Relaxed surfaces of Rh3Ga7 (Im-3m)

Miller indices refer to the conventional cell with roughly a = 8.7 Å. A slab's termination, or an adsorbate's site, needn't be the most stable one. Unless it was free, the lattice is the bulk crystal's, which may come from another functional.

A (111) slab (70 Ga and 30 Rh atoms), relaxed in r2SCAN:
100
Lattice="12.3218 0 0 6.1609 10.671 0 0 0 26.641" pbc="T T F"
Ga 0 0 7.358
Rh 2.123 1.226 7.833
Rh 10.199 1.226 7.833
Rh 6.161 8.219 7.833
Ga 12.322 4.974 8.052
Ga 10.468 8.184 8.052
Ga 14.175 8.184 8.052
Ga 4.421 0.733 8.477
Ga 7.901 0.733 8.477
Ga 2.845 3.462 8.477
Ga 9.477 3.462 8.477
Ga 4.585 6.476 8.477
Ga 7.737 6.476 8.477
Ga 12.322 2.402 8.63
Ga 8.241 9.47 8.63
Ga 16.402 9.47 8.63
Rh 10.195 5.886 8.827
Rh 14.449 5.886 8.827
Rh 12.322 9.57 8.827
Ga 12.322 7.114 9.677
Ga 6.161 3.557 9.781
Ga 1.794 1.036 10.27
Ga 10.528 1.036 10.27
Rh 6.161 1.156 10.306
Rh 4.081 4.758 10.306
Rh 8.241 4.758 10.306
Ga 6.161 8.6 10.27
Ga 10.755 4.458 10.886
Ga 13.889 4.458 10.886
Ga 9.238 7.085 10.886
Ga 15.405 7.085 10.886
Ga 10.806 9.799 10.886
Ga 13.838 9.799 10.886
Rh 12.322 2.453 11.2
Rh 8.286 9.444 11.2
Rh 16.358 9.444 11.2
Ga 4.26 2.46 11.318
Ga 8.061 2.46 11.318
Ga 6.161 5.752 11.318
Ga 0 0 12.052
Ga 12.322 7.114 12.261
Ga 6.161 1.27 12.887
Rh 12.322 4.633 12.874
Ga 4.18 4.701 12.887
Ga 8.142 4.701 12.887
Rh 10.174 8.354 12.874
Rh 14.47 8.354 12.874
Ga 3.05 0 13.321
Ga 9.271 0 13.321
Ga 1.525 2.642 13.321
Ga 10.797 2.642 13.321
Ga 4.636 8.029 13.321
Ga 7.686 8.029 13.321
Rh 4.013 2.317 13.767
Rh 8.309 2.317 13.767
Rh 6.161 6.038 13.767
Ga 10.341 5.97 13.754
Ga 14.303 5.97 13.754
Ga 12.322 9.401 13.754
Ga 6.161 3.557 14.38
Ga 0 0 14.589
Ga 12.322 4.919 15.323
Ga 10.421 8.211 15.323
Ga 14.222 8.211 15.323
Rh 2.125 1.227 15.441
Rh 10.197 1.227 15.441
Rh 6.161 8.218 15.441
Ga 4.645 0.872 15.755
Ga 7.677 0.872 15.755
Ga 3.077 3.586 15.755
Ga 9.244 3.586 15.755
Ga 4.594 6.213 15.755
Ga 7.728 6.213 15.755
Rh 10.242 5.913 16.335
Rh 14.401 5.913 16.335
Rh 12.322 9.515 16.335
Ga 12.322 2.071 16.371
Ga 7.955 9.635 16.371
Ga 16.689 9.635 16.371
Ga 12.322 7.114 16.86
Ga 6.161 3.557 16.964
Rh 6.161 1.101 17.814
Rh 4.034 4.785 17.814
Rh 8.288 4.785 17.814
Ga 2.081 1.201 18.011
Ga 10.241 1.201 18.011
Ga 6.161 8.269 18.011
Ga 10.746 4.195 18.164
Ga 13.898 4.195 18.164
Ga 9.006 7.209 18.164
Ga 15.637 7.209 18.164
Ga 10.582 9.938 18.164
Ga 14.062 9.938 18.164
Ga 4.307 2.487 18.589
Ga 8.014 2.487 18.589
Ga 6.161 5.697 18.589
Rh 12.322 2.452 18.808
Rh 8.284 9.445 18.808
Rh 16.359 9.445 18.808
Ga 0 0 19.283

A (110) slab (56 Ga and 24 Rh atoms), relaxed in r2SCAN:
80
Lattice="8.7128 0 0 0 12.3218 0 0 0 26.6618" pbc="T T F"
Ga 2.178 9.241 7.531
Ga 6.535 9.241 7.531
Rh 0 8.325 8.051
Rh 4.356 10.158 8.051
Rh 4.356 1.932 8.174
Rh 0 4.229 8.174
Ga 1.379 6.257 8.386
Ga 7.334 6.257 8.386
Ga 2.978 12.226 8.386
Ga 5.735 12.226 8.386
Ga 4.356 7.831 8.893
Ga 0 10.652 8.893
Ga 0 1.923 9.122
Ga 4.356 4.238 9.122
Rh 1.356 0.025 10.199
Rh 7.356 0.025 10.199
Rh 3 6.136 10.199
Rh 5.713 6.136 10.199
Ga 2.97 1.947 10.254
Ga 5.743 1.947 10.254
Ga 1.387 4.214 10.254
Ga 7.326 4.214 10.254
Ga 1.41 8.178 10.285
Ga 7.303 8.178 10.285
Ga 2.947 10.305 10.285
Ga 5.766 10.305 10.285
Ga 4.356 7.675 11.836
Ga 0 10.808 11.836
Ga 0 1.47 11.91
Ga 4.356 4.691 11.91
Ga 1.383 6.169 12.185
Ga 7.33 6.169 12.185
Ga 2.973 12.314 12.185
Ga 5.739 12.314 12.185
Rh 4.356 2.118 12.35
Rh 0 4.042 12.35
Rh 0 8.29 12.347
Rh 4.356 10.192 12.347
Ga 2.178 3.08 13.31
Ga 6.535 3.08 13.31
Ga 2.178 9.241 13.352
Ga 6.535 9.241 13.352
Rh 0 2.129 14.315
Rh 4.356 4.032 14.315
Rh 4.356 8.279 14.312
Rh 0 10.203 14.312
Ga 1.383 0.008 14.477
Ga 7.33 0.008 14.477
Ga 2.973 6.153 14.477
Ga 5.739 6.153 14.477
Ga 4.356 1.514 14.826
Ga 0 4.647 14.826
Ga 0 7.631 14.751
Ga 4.356 10.852 14.751
Ga 1.41 2.017 16.376
Ga 7.303 2.017 16.376
Ga 2.947 4.144 16.376
Ga 5.766 4.144 16.376
Ga 2.97 8.108 16.408
Ga 5.743 8.108 16.408
Ga 1.387 10.375 16.408
Ga 7.326 10.375 16.408
Rh 1.356 6.186 16.463
Rh 7.356 6.186 16.463
Rh 3 12.297 16.463
Rh 5.713 12.297 16.463
Ga 0 8.084 17.54
Ga 4.356 10.399 17.54
Ga 4.356 1.67 17.768
Ga 0 4.491 17.768
Ga 1.379 0.096 18.276
Ga 7.334 0.096 18.276
Ga 2.978 6.065 18.276
Ga 5.735 6.065 18.276
Rh 4.356 8.093 18.487
Rh 0 10.389 18.487
Rh 0 2.164 18.611
Rh 4.356 3.997 18.611
Ga 2.178 3.08 19.131
Ga 6.535 3.08 19.131

A (211) slab (42 Ga and 18 Rh atoms), relaxed in r2SCAN:
60
Lattice="7.5455 0 0 0 12.3218 0 0 0 25.011" pbc="T T F"
Ga 3.364 0 7.22
Ga 4.035 7.885 8.244
Ga 4.032 4.437 8.252
Rh 5.799 6.16 8.255
Rh 3.286 2 8.555
Ga 5.708 1.959 8.57
Ga 0.747 6.159 8.551
Rh 3.288 10.318 8.551
Ga 5.711 10.354 8.568
Ga 0.755 1.997 8.729
Ga 0.757 10.319 8.73
Rh 1.805 4.128 9.396
Rh 1.807 8.188 9.394
Ga 6.796 4.165 9.511
Ga 6.799 8.152 9.516
Rh 6.929 12.319 9.582
Ga 1.975 12.32 9.8
Ga 4.461 12.317 9.853
Ga 2.392 6.159 10.712
Ga 5.236 6.161 10.651
Ga 3.608 3.024 10.859
Ga 3.613 9.297 10.853
Ga 6.362 1.527 11.663
Ga 6.37 10.79 11.663
Rh 5.791 4.014 11.836
Ga 0.824 4.134 11.778
Ga 0.829 8.183 11.782
Rh 5.791 8.305 11.838
Rh 0.769 0.004 11.969
Ga 3.281 0.001 12.215
Ga 6.78 6.16 12.796
Rh 1.746 6.157 13.042
Ga 1.691 2.026 13.233
Rh 4.27 2.147 13.175
Rh 4.269 10.177 13.173
Ga 1.686 10.299 13.229
Ga 3.699 4.633 13.348
Ga 3.691 7.693 13.348
Ga 6.453 3.137 14.152
Ga 6.447 9.186 14.158
Ga 0.123 0.002 14.299
Ga 4.825 0 14.36
Ga 0.54 6.163 15.211
Ga 5.6 6.166 15.158
Rh 3.132 6.164 15.429
Ga 3.264 1.995 15.5
Ga 3.262 10.331 15.495
Rh 0.711 2.033 15.615
Rh 0.708 10.295 15.617
Ga 1.76 4.164 16.282
Ga 1.758 8.164 16.281
Ga 4.353 4.202 16.441
Ga 4.349 8.128 16.443
Ga 1.768 0.002 16.46
Rh 6.774 4.161 16.456
Rh 6.773 8.165 16.46
Rh 4.261 0.001 16.756
Ga 6.028 1.724 16.759
Ga 6.025 10.597 16.767
Ga 6.696 6.161 17.791

A (321) slab (70 Ga and 30 Rh atoms), relaxed in r2SCAN with the first 39 atoms held:
100
Lattice="7.5455 0 0 -2.5152 18.8219 0 0 0 26.6327" pbc="T T F"
Rh -0.79 13.061 11.096
Rh 3.305 0.5 11.164
Ga 4.238 12.874 11.161
Ga 3.773 3.025 11.313
Ga 1.258 7.73 11.313
Rh 5.82 4.494 11.827
Ga 1.723 17.054 11.768
Ga 3.773 6.05 11.895
Ga -0.137 10.755 11.895
Ga 2.653 10.755 11.895
Ga -1.258 15.461 11.895
Ga 0.793 4.457 12.022
Rh 4.241 17.016 11.962
Ga 1.258 13.78 12.477
Ga -1.258 18.486 12.477
Rh 1.725 2.189 12.626
Ga 5.823 8.637 12.629
Rh 3.305 8.45 12.694
Ga 6.753 2.339 12.756
Rh 1.725 6.339 13.425
Ga 5.823 12.45 13.362
Ga -0.793 6.152 13.49
Rh 3.305 12.6 13.492
Ga 3.773 1.008 13.641
Ga 3.773 15.125 13.641
Ga 4.238 10.332 14.096
Ga 2.378 4.033 14.223
Ga 5.168 4.033 14.223
Ga 1.258 8.739 14.223
Rh -1.725 16.594 14.156
Ga 3.773 18.15 14.223
Rh -0.79 10.294 14.291
Ga 0.793 16.557 14.351
Ga 3.773 7.058 14.806
Ga 1.258 11.764 14.806
Rh 5.82 1.728 15.022
Ga 0.793 1.915 14.957
Rh 1.725 14.288 14.955
Ga -0.793 14.438 15.084
Rh 1.011 17.934 7.249
Ga 0.594 5.341 7.414
Ga 3.454 17.988 7.386
Ga 1.603 0.649 7.577
Rh 4.157 15.73 7.993
Rh 0.905 3.038 8.074
Ga 3.289 3.302 8.142
Ga 1.732 15.802 8.178
Rh 6.878 0.941 8.733
Ga 4.364 0.791 8.871
Ga 3.276 6.995 8.927
Rh 0.855 7.244 8.888
Ga 6.12 3.368 8.952
Ga 1.308 9.764 9.14
Ga -1.521 14.681 9.222
Rh 3.286 11.196 9.49
Ga 0.157 17.5 9.569
Ga 4.927 17.47 9.617
Ga 1.689 4.895 9.745
Rh 4.289 4.895 9.666
Ga 5.764 11.122 9.842
Ga 1.358 12.682 9.785
Ga 6.259 6.414 9.921
Ga 1.198 1.771 10.241
Rh -0.764 8.91 10.293
Rh 0.771 15.131 10.282
Ga 3.32 15.298 10.344
Ga 4.241 8.999 10.389
Ga 5.862 0.399 11.062
Ga 0.821 5.743 15.714
Rh 5.824 5.86 15.84
Ga 6.079 8.523 15.766
Ga -0.837 18.32 15.751
Rh 1.714 18.461 15.799
Ga 3.71 13.206 15.984
Ga -1.535 11.723 16.059
Ga 6.824 3.631 16.325
Ga 3.716 2.109 16.351
Ga 3.204 9.887 16.455
Ga 2.383 16.137 16.535
Ga 5.119 16.176 16.511
Rh 0.651 9.95 16.627
Rh 1.794 3.577 16.683
Ga 3.628 5.162 16.923
Ga 6.376 0.216 17.003
Rh 4.269 7.596 17.29
Ga 0.771 14.038 17.306
Rh -1.744 13.904 17.405
Ga 1.795 7.851 17.475
Ga -0.697 7.193 17.807
Ga 1.296 1.556 17.905
Rh 4.309 11.737 18.028
Ga 0.72 17.824 17.965
Ga 1.879 11.572 18.096
Rh -1.789 18.05 18.219
Ga -0.673 11.579 18.403
Ga 4.653 9.473 18.705
Ga 3.576 14.067 18.713
Ga -0.821 15.786 18.699
Rh 1.696 15.714 18.935
Ga 3.811 16.901 19.109
